Relaxed structures: CoAl(110) on LaAlO3(10−10) (rhombohedral perovskite structure)

The metal film is strained to fit the substrate, and the learned potential PET-MAD placed it. DFT then relaxed the substrate's upper half and the film's two nearest planes, with the rest of the film rigid.

The substrate's slab alone (24 Al, 24 La and 72 O atoms), relaxed in r2SCAN+rVV10:
120
Lattice="-2.028 4.9542 0 -24.2049 -9.9083 0 0 0 28.8746" pbc="T T F"
O -21.245 -8.366 5.501
O -9.143 -3.412 5.501
O -16.99 -1.504 5.5
O -4.887 3.45 5.5
La -13.257 -5.385 6.414
La -21.306 -2.979 6.414
La -1.154 -0.43 6.414
La -9.204 1.975 6.414
O -20.53 -5.211 6.62
O -14.267 -3.25 6.619
O -8.427 -0.256 6.62
O -2.165 1.704 6.619
Al -16.201 -6.616 6.667
Al -24.27 -4.164 6.667
Al -4.099 -1.662 6.667
Al -12.167 0.79 6.667
O -24.778 -5.816 6.94
O -17.72 -5.791 6.939
O -12.676 -0.862 6.94
O -5.618 -0.837 6.939
O -23.637 -8.256 7.311
O -18.623 -3.253 7.312
O -11.534 -3.302 7.311
O -6.52 1.701 7.312
Al -19.168 -4.97 7.87
Al -13.128 -2.465 7.869
Al -7.066 -0.016 7.87
Al -1.026 2.49 7.869
La -22.152 -6.216 8.011
La -16.13 -3.669 8.011
La -10.05 -1.262 8.011
La -4.028 1.285 8.011
O -15.211 -5.984 8.05
O -23.121 -3.922 8.05
O -3.108 -1.03 8.05
O -11.018 1.033 8.05
O -19.656 -6.692 8.636
O -7.554 -1.738 8.636
O -14.684 -1.581 8.636
O -2.582 3.373 8.636
O -20.601 -4.134 8.993
O -13.562 -4.066 8.992
O -8.498 0.82 8.993
O -1.46 0.888 8.992
O -24.276 -6.815 9.473
O -18.064 -4.731 9.473
O -12.173 -1.861 9.473
O -5.961 0.223 9.473
La -23.248 -9.512 9.594
Al -14.108 -5.771 9.596
La -11.146 -4.558 9.594
Al -22.185 -3.3 9.596
La -19.222 -2.089 9.595
Al -2.006 -0.817 9.596
Al -10.082 1.654 9.596
La -7.12 2.866 9.595
O -21.715 -7.362 10.194
O -16.621 -2.546 10.194
O -9.612 -2.408 10.194
O -4.518 2.408 10.194
O -15.58 -4.996 10.493
O -22.691 -4.886 10.494
O -3.478 -0.042 10.493
O -10.588 0.069 10.494
Al -23.206 -6.616 11.062
La -20.122 -5.34 11.054
Al -17.161 -4.123 11.062
La -14.068 -2.871 11.053
Al -11.103 -1.662 11.062
La -8.02 -0.386 11.054
Al -5.059 0.831 11.062
La -1.965 2.083 11.053
O -19.253 -7.641 11.174
O -7.15 -2.687 11.174
O -15.061 -0.621 11.173
O -2.959 4.333 11.173
O -23.755 -8.322 11.652
O -11.653 -3.367 11.652
O -18.749 -3.293 11.652
O -6.646 1.661 11.652
O -24.654 -5.847 12.02
O -17.654 -5.688 12.02
O -12.552 -0.893 12.02
O -5.552 -0.734 12.02
O -22.101 -6.42 12.611
O -16.236 -3.489 12.611
O -9.999 -1.465 12.611
O -4.133 1.465 12.611
La -15.165 -6.162 12.652
La -23.212 -3.763 12.652
La -3.062 -1.208 12.652
La -11.11 1.191 12.652
Al -18.148 -7.412 12.781
Al -26.215 -4.964 12.78
Al -6.045 -2.458 12.781
Al -14.113 -0.01 12.78
O -20.727 -4.175 13.333
O -13.682 -4.126 13.333
O -8.625 0.779 13.333
O -1.579 0.828 13.333
O -19.592 -6.586 13.719
O -14.564 -1.611 13.719
O -7.489 -1.632 13.719
O -2.461 3.343 13.719
O -23.058 -9.129 14.036
Al -21.114 -5.766 13.984
O -10.955 -4.175 14.036
Al -15.073 -3.263 13.984
O -18.817 -2.229 14.036
Al -9.012 -0.812 13.984
Al -2.971 1.691 13.984
O -6.715 2.725 14.036
La -24.059 -6.998 14.245
La -18.037 -4.449 14.245
La -11.957 -2.044 14.245
La -5.935 0.505 14.245
O -22.36 -5.9 15.145
O -16.055 -4.042 15.144
O -10.257 -0.946 15.145
O -3.952 0.912 15.144

The strained film alone (56 Al and 56 Co atoms), relaxed in r2SCAN+rVV10:
112
Lattice="-2.028 4.9542 0 -24.2049 -9.9083 0 0 0 28.8746" pbc="T T F"
Al -24.455 -8.197 17.034
Al -20.997 -6.782 17.034
Al -25.469 -5.72 17.034
Al -17.539 -5.367 17.034
Al -22.011 -4.305 17.034
Al -14.081 -3.951 17.034
Al -18.553 -2.889 17.034
Al -10.623 -2.536 17.034
Al -15.095 -1.474 17.034
Al -7.165 -1.12 17.034
Al -11.637 -0.058 17.034
Al -3.708 0.295 17.034
Al -8.179 1.357 17.034
Al -4.722 2.773 17.034
Co -22.219 -8.728 17.349
Co -18.761 -7.313 17.349
Co -23.233 -6.251 17.349
Co -15.303 -5.897 17.349
Co -19.775 -4.836 17.349
Co -11.845 -4.482 17.349
Co -16.317 -3.42 17.349
Co -8.387 -3.067 17.349
Co -12.859 -2.005 17.349
Co -4.93 -1.651 17.349
Co -9.401 -0.589 17.349
Co -1.472 -0.236 17.349
Co -5.944 0.826 17.349
Co -2.486 2.241 17.349
Co -23.949 -9.437 19.3
Co -20.491 -8.022 19.3
Al -22.727 -7.491 19.285
Co -24.963 -6.96 19.3
Co -17.033 -6.606 19.3
Al -19.269 -6.075 19.285
Co -21.505 -5.545 19.3
Co -13.575 -5.191 19.3
Al -23.741 -5.014 19.285
Al -15.811 -4.66 19.284
Co -18.047 -4.129 19.3
Co -10.118 -3.775 19.3
Al -20.283 -3.598 19.285
Al -12.354 -3.244 19.285
Co -14.589 -2.714 19.3
Co -6.66 -2.36 19.3
Al -16.825 -2.183 19.285
Al -8.896 -1.829 19.285
Co -11.132 -1.298 19.3
Co -3.202 -0.944 19.3
Al -13.368 -0.767 19.285
Al -5.438 -0.413 19.285
Co -7.674 0.117 19.3
Al -9.91 0.648 19.285
Al -1.98 1.002 19.285
Co -4.216 1.533 19.3
Al -6.452 2.064 19.285
Al -2.994 3.479 19.285
Co -22.221 -8.73 21.332
Al -24.457 -8.2 21.332
Co -18.764 -7.315 21.332
Al -20.999 -6.784 21.332
Co -23.235 -6.253 21.332
Co -15.306 -5.899 21.332
Al -25.471 -5.722 21.332
Al -17.542 -5.369 21.332
Co -19.778 -4.838 21.332
Co -11.848 -4.484 21.332
Al -22.013 -4.307 21.332
Al -14.084 -3.953 21.332
Co -16.32 -3.422 21.332
Co -8.39 -3.069 21.332
Al -18.556 -2.892 21.332
Al -10.626 -2.538 21.332
Co -12.862 -2.007 21.332
Co -4.932 -1.653 21.332
Al -15.098 -1.476 21.332
Al -7.168 -1.122 21.332
Co -9.404 -0.591 21.332
Co -1.474 -0.238 21.332
Al -11.64 -0.061 21.332
Al -3.71 0.293 21.332
Co -5.946 0.824 21.332
Al -8.182 1.355 21.332
Co -2.488 2.239 21.332
Al -4.724 2.77 21.332
Co -23.95 -9.438 23.324
Co -20.492 -8.023 23.324
Al -22.728 -7.492 23.324
Co -24.964 -6.961 23.324
Co -17.035 -6.607 23.324
Al -19.271 -6.076 23.324
Co -21.506 -5.546 23.324
Co -13.577 -5.192 23.324
Al -23.742 -5.015 23.324
Al -15.813 -4.661 23.324
Co -18.049 -4.13 23.324
Co -10.119 -3.776 23.324
Al -20.285 -3.599 23.324
Al -12.355 -3.245 23.324
Co -14.591 -2.715 23.324
Co -6.661 -2.361 23.324
Al -16.827 -2.184 23.324
Al -8.897 -1.83 23.324
Co -11.133 -1.299 23.324
Co -3.203 -0.945 23.324
Al -13.369 -0.768 23.324
Al -5.439 -0.415 23.324
Co -7.675 0.116 23.324
Al -9.911 0.647 23.324
Al -1.981 1.001 23.324
Co -4.217 1.532 23.324
Al -6.453 2.063 23.324
Al -2.995 3.478 23.324
